Relaxed structures: P4/nmm TmOI(001) on I-4 Cu2ZnSnS4(100)

4 cells of TmOI(001) on 1 of Cu2ZnSnS4(100), with [110] along [010]; the film is strained by −1.0% and −1.2% in the plane and +1.3% along its normal. The learned potential PET-MAD placed the film on the substrate, for up to three pairs of terminations. DFT then relaxed up to 6 Å on each side of the interface, with the rest of the substrate held and the rest of the film rigid, and the same atoms of each slab alone.

The interface (18 Cu, 16 I, 16 O, 36 S, 9 Sn, 16 Tm and 9 Zn atoms), relaxed in r2SCAN+rVV10:
120
Lattice="5.3958 0 0 0 10.7689 0 0 0 57.6" pbc="T T F"
S 3.938 6.584 7.346
S 1.429 9.623 7.281
Sn 2.661 8.156 8.595
Zn 5.148 5.97 9.045
Cu 0.255 10.191 8.987
Cu 2.686 2.675 9.813
S 1.24 1.166 10.139
S 4.138 4.163 10.191
S 1.423 6.748 10.289
S 4.058 9.38 10.269
Cu 0.019 8.05 11.55
Cu 2.729 5.372 11.566
Zn 2.709 10.719 11.563
Sn 0.029 2.676 11.654
S 4.102 6.687 12.866
S 1.262 9.462 12.904
S 3.975 1.28 13.028
S 1.463 4.11 13
Cu 0 0 14.292
Cu 2.698 2.692 14.292
Zn 0 5.385 14.292
Sn 2.698 8.077 14.292
S 1.393 1.3 15.562
S 3.968 4.085 15.597
S 1.305 6.684 15.719
S 4.125 9.469 15.685
Zn 2.698 0 16.99
Sn 0 2.692 16.99
Cu 2.698 5.385 16.99
Cu 0 8.077 16.99
S 4.091 6.684 18.26
S 1.27 9.469 18.295
S 4.003 1.3 18.417
S 1.428 4.085 18.383
Cu 0 0 19.688
Cu 2.698 2.692 19.688
Zn 0 5.385 19.688
Sn 2.698 8.077 19.688
S 1.393 1.3 20.958
S 3.968 4.085 20.993
S 1.305 6.684 21.115
S 4.125 9.469 21.081
Zn 2.698 0 22.386
Sn 0 2.692 22.386
Cu 2.698 5.385 22.386
Cu 0 8.077 22.386
S 4.091 6.684 23.656
S 1.27 9.469 23.691
S 4.003 1.3 23.813
S 1.428 4.085 23.778
Cu 0 0 25.084
Cu 2.698 2.692 25.084
Zn 0 5.385 25.084
Sn 2.698 8.077 25.084
S 1.429 1.277 26.358
S 3.93 4.113 26.378
S 1.289 6.686 26.512
S 4.141 9.46 26.475
Sn 5.352 2.663 27.711
Cu 2.644 5.352 27.812
Cu 5.366 8.047 27.834
Zn 2.711 10.726 27.826
S 3.96 6.741 29.078
S 1.356 9.365 29.09
S 1.246 4.14 29.188
S 4.166 1.175 29.268
Cu 2.716 2.681 29.619
Zn 0.236 5.954 30.307
Cu 5.174 10.18 30.355
Sn 2.742 8.155 30.78
S 1.443 6.587 32.006
S 3.967 9.662 32.062
I 4.012 1.377 34.872
I 1.312 4.042 34.866
I 4.016 6.736 34.883
I 1.309 9.445 34.889
Tm 1.312 1.36 36.775
Tm 4.011 4.054 36.775
Tm 1.312 6.749 36.772
Tm 4.01 9.438 36.771
O 2.663 0.017 37.848
O 5.358 0.016 37.849
O 2.661 2.708 37.848
O 5.36 2.708 37.849
O 2.66 5.399 37.847
O 5.361 5.399 37.847
O 2.662 8.092 37.848
O 5.359 8.092 37.849
Tm 4.01 1.362 38.923
Tm 1.313 4.054 38.923
Tm 4.01 6.746 38.921
Tm 1.312 9.439 38.921
I 1.312 1.361 40.816
I 4.01 4.054 40.816
I 1.312 6.746 40.816
I 4.01 9.438 40.816
I 4.008 1.362 44.104
I 1.311 4.054 44.104
I 4.008 6.746 44.104
I 1.311 9.439 44.104
Tm 1.311 1.363 46.009
Tm 4.009 4.056 46.009
Tm 1.311 6.748 46.009
Tm 4.009 9.44 46.009
O 2.663 0.018 47.136
O 5.36 0.018 47.136
O 2.662 2.71 47.136
O 5.36 2.711 47.136
O 2.663 5.403 47.136
O 5.36 5.402 47.136
O 2.662 8.095 47.136
O 5.36 8.095 47.136
Tm 4.013 1.366 48.268
Tm 1.315 4.059 48.268
Tm 4.013 6.751 48.268
Tm 1.315 9.443 48.268
I 1.314 1.363 50.196
I 4.012 4.056 50.196
I 1.314 6.748 50.196
I 4.012 9.44 50.196

The strained slab of P4/nmm TmOI(001) alone (16 I, 16 O and 16 Tm atoms), relaxed in r2SCAN+rVV10:
48
Lattice="5.3958 0 0 0 10.7689 0 0 0 28.8" pbc="T T F"
I 4.007 1.36 6.816
I 1.31 4.053 6.816
I 4.007 6.745 6.816
I 1.31 9.437 6.816
Tm 1.31 1.361 8.715
Tm 4.008 4.053 8.715
Tm 1.31 6.746 8.715
Tm 4.008 9.438 8.715
O 2.659 0.015 9.79
O 5.357 0.015 9.79
O 2.659 2.707 9.79
O 5.357 2.707 9.79
O 2.659 5.399 9.79
O 5.356 5.399 9.79
O 2.659 8.091 9.79
O 5.357 8.091 9.79
Tm 4.008 1.361 10.866
Tm 1.31 4.053 10.866
Tm 4.008 6.746 10.866
Tm 1.31 9.438 10.866
I 1.31 1.36 12.767
I 4.007 4.052 12.767
I 1.31 6.744 12.767
I 4.007 9.437 12.767
I 4.005 1.36 16.055
I 1.308 4.053 16.055
I 4.005 6.745 16.055
I 1.308 9.437 16.055
Tm 1.308 1.362 17.96
Tm 4.006 4.054 17.96
Tm 1.308 6.746 17.96
Tm 4.006 9.438 17.96
O 2.66 0.017 19.087
O 5.357 0.016 19.087
O 2.659 2.709 19.087
O 5.357 2.709 19.087
O 2.66 5.401 19.087
O 5.357 5.401 19.087
O 2.659 8.093 19.087
O 5.357 8.094 19.087
Tm 4.01 1.365 20.219
Tm 1.312 4.057 20.219
Tm 4.01 6.749 20.219
Tm 1.312 9.441 20.219
I 1.311 1.362 22.147
I 4.009 4.054 22.147
I 1.311 6.746 22.147
I 4.009 9.438 22.147

The interface (18 Cu, 16 I, 16 O, 36 S, 9 Sn, 16 Tm and 9 Zn atoms), relaxed in r2SCAN+rVV10:
120
Lattice="5.3958 0 0 0 10.7689 0 0 0 56" pbc="T T F"
S 1.843 4.797 6.758
S 3.369 6.274 6.862
Sn 2.123 8.341 7.972
Zn 5.387 5.524 8.148
Cu 2.264 3.329 8.348
Cu 0.347 10.395 8.738
S 1.499 1.409 9.28
S 4.068 4.079 9.433
S 4.008 9.297 9.445
S 1.252 6.74 9.656
Zn 2.773 10.751 10.744
Sn 0.036 2.68 10.836
Cu 2.706 5.37 10.751
Cu 5.345 8.118 10.899
S 4.066 6.667 12.103
S 1.294 9.521 12.113
S 4.011 1.289 12.229
S 1.458 4.083 12.212
Cu 0 0 13.508
Cu 2.698 2.692 13.508
Zn 0 5.385 13.508
Sn 2.698 8.077 13.508
S 1.393 1.3 14.779
S 3.968 4.085 14.813
S 1.305 6.684 14.936
S 4.125 9.469 14.901
Zn 2.698 0 16.206
Sn 0 2.692 16.206
Cu 2.698 5.385 16.206
Cu 0 8.077 16.206
S 4.091 6.684 17.477
S 1.27 9.469 17.511
S 4.003 1.3 17.634
S 1.428 4.085 17.599
Cu 0 0 18.904
Cu 2.698 2.692 18.904
Zn 0 5.385 18.904
Sn 2.698 8.077 18.904
S 1.393 1.3 20.175
S 3.968 4.085 20.209
S 1.305 6.684 20.332
S 4.125 9.469 20.297
Zn 2.698 0 21.602
Sn 0 2.692 21.602
Cu 2.698 5.385 21.602
Cu 0 8.077 21.602
S 4.091 6.684 22.872
S 1.27 9.469 22.907
S 4.003 1.3 23.029
S 1.428 4.085 22.995
Cu 0 0 24.3
Cu 2.698 2.692 24.3
Zn 0 5.385 24.3
Sn 2.698 8.077 24.3
S 1.383 1.288 25.579
S 3.933 4.091 25.605
S 1.315 6.687 25.714
S 4.102 9.518 25.7
Sn 5.347 2.67 26.966
Cu 2.688 5.42 27.047
Cu 0.049 8.156 26.957
Zn 2.602 10.732 27.052
S 4.163 6.75 28.166
S 1.337 4.076 28.342
S 1.419 9.289 28.397
S 3.881 1.39 28.526
Cu 5.139 10.468 29.045
Cu 3.09 3.265 29.464
Zn 0.027 5.511 29.643
Sn 3.313 8.347 29.891
S 1.987 6.252 30.904
S 3.534 4.761 30.983
I 4.034 1.598 33.783
I 4.072 7.006 33.848
I 1.35 9.672 33.766
I 1.31 4.268 33.862
Tm 1.344 1.609 35.707
Tm 4.045 4.293 35.717
Tm 1.343 6.985 35.714
Tm 4.044 9.678 35.704
O 2.694 0.256 36.773
O 5.392 0.256 36.774
O 2.694 2.945 36.789
O 5.389 2.945 36.794
O 2.694 5.642 36.788
O 5.391 5.642 36.796
O 2.694 8.337 36.781
O 5.395 8.338 36.785
Tm 4.042 1.598 37.858
Tm 1.346 4.294 37.862
Tm 4.042 6.991 37.86
Tm 1.346 9.683 37.855
I 1.345 1.603 39.751
I 4.043 4.295 39.751
I 1.345 6.987 39.751
I 4.043 9.68 39.751
I 4.041 1.603 43.039
I 1.343 4.295 43.039
I 4.041 6.988 43.039
I 1.343 9.68 43.039
Tm 1.344 1.605 44.945
Tm 4.042 4.297 44.945
Tm 1.344 6.989 44.945
Tm 4.042 9.681 44.945
O 2.695 0.26 46.072
O 5.393 0.259 46.072
O 2.695 2.951 46.072
O 5.393 2.952 46.072
O 2.695 5.644 46.072
O 5.393 5.644 46.072
O 2.695 8.336 46.072
O 5.393 8.336 46.072
Tm 4.045 1.608 47.203
Tm 1.347 4.3 47.203
Tm 4.045 6.992 47.203
Tm 1.347 9.684 47.203
I 1.347 1.605 49.132
I 4.044 4.297 49.132
I 1.347 6.989 49.132
I 4.044 9.681 49.132
